Relaxed point defects in NaLiBi2 (P4/mmm)

Each is one defect in a periodic cell, named by the atoms that it adds and removes. Nearby atoms may have rearranged, and its site needn't be the most stable one. Unless it was free, the lattice is the bulk crystal's, which may come from another functional.

One Na vacancy (Bi24Li12Na11), relaxed in r2SCAN:
47
Lattice="9.5143 0 0 0 9.5143 0 0 0 13.9185" pbc="T T T"
Na 4.757 0 0
Li 2.112 2.112 0
Li 7.402 2.112 0
Na 0 4.757 0
Na 4.757 4.757 0
Li 2.112 7.402 0
Li 7.402 7.402 0
Bi 2.336 0 2.297
Bi 7.179 0 2.297
Bi 0 2.336 2.297
Bi 4.757 2.391 2.32
Bi 2.391 4.757 2.32
Bi 7.123 4.757 2.32
Bi 4.757 7.123 2.32
Bi 0 7.179 2.297
Na 4.757 0 4.603
Li 2.38 2.38 4.618
Li 7.134 2.38 4.618
Na 0 4.757 4.603
Li 2.38 7.134 4.618
Li 7.134 7.134 4.618
Na 0 0 4.671
Na 4.757 4.757 4.657
Bi 2.41 0 6.959
Bi 7.104 0 6.959
Bi 0 2.41 6.959
Bi 4.757 2.352 6.959
Bi 2.352 4.757 6.959
Bi 7.162 4.757 6.959
Bi 0 7.104 6.959
Bi 4.757 7.162 6.959
Na 0 0 9.247
Na 4.757 0 9.315
Li 2.38 2.38 9.3
Li 7.134 2.38 9.3
Na 0 4.757 9.315
Na 4.757 4.757 9.261
Li 2.38 7.134 9.3
Li 7.134 7.134 9.3
Bi 2.336 0 11.622
Bi 7.179 0 11.622
Bi 0 2.336 11.622
Bi 4.757 2.391 11.599
Bi 2.391 4.757 11.599
Bi 7.123 4.757 11.599
Bi 4.757 7.123 11.599
Bi 0 7.179 11.622

One Li vacancy (Bi24Li11Na12), relaxed in r2SCAN:
47
Lattice="9.5143 0 0 0 9.5143 0 0 0 13.9185" pbc="T T T"
Na 0.129 0.129 0
Na 4.628 0.129 0
Li 7.136 2.379 0
Na 0.129 4.628 0
Na 4.628 4.628 0
Li 2.379 7.136 0
Li 7.136 7.136 0
Bi 7.136 0.026 2.304
Bi 7.136 4.731 2.304
Bi 0.026 7.136 2.304
Bi 4.731 7.136 2.304
Bi 4.795 2.379 2.365
Bi 9.476 2.379 2.365
Bi 2.379 4.795 2.365
Bi 2.379 9.476 2.365
Li 2.379 2.379 4.644
Li 7.136 2.379 4.616
Na 4.766 4.766 4.643
Na 9.506 4.766 4.643
Li 2.379 7.136 4.616
Li 7.136 7.136 4.613
Na 4.766 9.506 4.643
Na 9.506 9.506 4.643
Bi 2.379 0.03 6.959
Bi 0.03 2.379 6.959
Bi 4.728 2.379 6.959
Bi 2.379 4.728 6.959
Bi 7.136 4.778 6.959
Bi 4.778 7.136 6.959
Bi 9.493 7.136 6.959
Bi 7.136 9.493 6.959
Li 2.379 2.379 9.275
Li 7.136 2.379 9.302
Na 4.766 4.766 9.276
Na 9.506 4.766 9.276
Li 2.379 7.136 9.302
Li 7.136 7.136 9.306
Na 4.766 9.506 9.276
Na 9.506 9.506 9.276
Bi 7.136 0.026 11.615
Bi 4.795 2.379 11.553
Bi 9.476 2.379 11.553
Bi 7.136 4.731 11.615
Bi 2.379 4.795 11.553
Bi 0.026 7.136 11.615
Bi 4.731 7.136 11.615
Bi 2.379 9.476 11.553

One Bi vacancy (Bi23Li12Na12), relaxed in r2SCAN:
47
Lattice="9.5143 0 0 0 9.5143 0 0 0 13.9185" pbc="T T T"
Li 2.587 2.379 0.049
Li 6.928 2.379 0.049
Na 4.757 4.808 0.038
Na 4.757 9.464 0.038
Na 0 0.115 0.137
Na 0 4.642 0.137
Li 2.314 7.136 0.157
Li 7.2 7.136 0.157
Bi 2.386 0.024 2.32
Bi 7.129 0.024 2.32
Bi 4.757 2.379 2.32
Bi 2.386 4.734 2.32
Bi 7.129 4.734 2.32
Bi 0 7.136 2.32
Bi 4.757 7.136 2.32
Na 0 0.115 4.503
Na 0 4.642 4.503
Li 2.314 7.136 4.482
Li 7.2 7.136 4.482
Li 2.587 2.379 4.591
Li 6.928 2.379 4.591
Na 4.757 4.808 4.602
Na 4.757 9.464 4.602
Bi 0 2.379 6.892
Bi 4.757 2.379 6.943
Bi 2.376 4.772 6.934
Bi 7.138 4.772 6.934
Bi 0 7.136 6.893
Bi 4.757 7.136 6.939
Bi 2.376 9.5 6.934
Bi 7.138 9.5 6.934
Na 0 0.006 9.279
Li 2.363 2.379 9.279
Li 7.151 2.379 9.279
Na 0 4.751 9.279
Na 4.757 4.762 9.279
Li 2.372 7.136 9.279
Li 7.142 7.136 9.279
Na 4.757 9.509 9.279
Bi 4.757 2.379 11.614
Bi 2.376 4.772 11.624
Bi 7.138 4.772 11.624
Bi 4.757 7.136 11.618
Bi 2.376 9.5 11.624
Bi 7.138 9.5 11.624
Bi 0 2.379 11.666
Bi 0 7.136 11.665
